Relaxed structures: Pnma Ca2Si(001) on P21/c La2SiO5(10-1)

2 cells of Ca2Si(001) on 1 of La2SiO5(10-1), with [100] along [010]; the film is strained by +0.7% and −1.2% in the plane and +0.2% along its normal. The learned potential PET-MAD placed the film on the substrate, for up to three pairs of terminations. DFT then relaxed up to 6 Å on each side of the interface, with the rest of the substrate held and the rest of the film rigid, and the same atoms of each slab alone.

The strained slab of Pnma Ca2Si(001) alone (40 Ca and 20 Si atoms), relaxed in r2SCAN+rVV10:
60
Lattice="7.5015 0 0 0 9.6815 0 0 0 34.56" pbc="T T F"
Ca 0.805 3.757 6.821
Ca 0.805 8.599 6.821
Ca 3.796 1.337 7.494
Si 6.766 1.337 7.484
Ca 3.796 6.178 7.493
Si 6.766 6.178 7.483
Ca 5.901 3.758 8.988
Ca 5.902 8.598 8.988
Si 2.913 3.758 9.115
Si 2.913 8.598 9.115
Ca 0.967 1.339 9.887
Ca 0.968 6.178 9.886
Ca 4.715 1.336 11.166
Ca 4.716 6.178 11.167
Si 6.708 3.752 11.843
Si 6.708 8.593 11.843
Ca 2.24 3.76 12.09
Ca 2.24 8.601 12.09
Ca 7.402 1.332 13.453
Ca 7.402 6.173 13.453
Si 2.936 1.341 13.699
Si 2.936 6.182 13.699
Ca 4.958 3.754 14.389
Ca 4.958 8.594 14.389
Ca 1.204 3.749 15.663
Ca 1.204 8.589 15.663
Si 6.683 1.339 16.35
Si 6.683 6.18 16.35
Ca 3.65 1.333 16.599
Ca 3.65 6.174 16.599
Ca 5.992 3.762 17.964
Ca 5.992 8.602 17.964
Si 2.957 3.752 18.209
Si 2.957 8.592 18.209
Ca 0.938 1.338 18.901
Ca 0.938 6.179 18.901
Ca 4.688 1.342 20.171
Ca 4.688 6.183 20.171
Si 6.708 3.752 20.861
Si 6.708 8.593 20.861
Ca 2.24 3.76 21.108
Ca 2.24 8.601 21.108
Ca 7.402 1.332 22.471
Ca 7.402 6.173 22.471
Si 2.936 1.341 22.717
Si 2.936 6.182 22.717
Ca 4.923 3.755 23.408
Ca 4.923 8.596 23.408
Ca 1.171 3.748 24.667
Ca 1.171 8.589 24.667
Si 6.721 1.328 25.425
Si 6.721 6.169 25.425
Ca 3.744 1.331 25.575
Ca 3.744 6.172 25.575
Ca 5.829 3.747 27.052
Si 2.885 3.753 27.069
Si 2.885 8.594 27.069
Ca 5.829 8.588 27.052
Ca 1.316 1.333 27.72
Ca 1.316 6.174 27.72
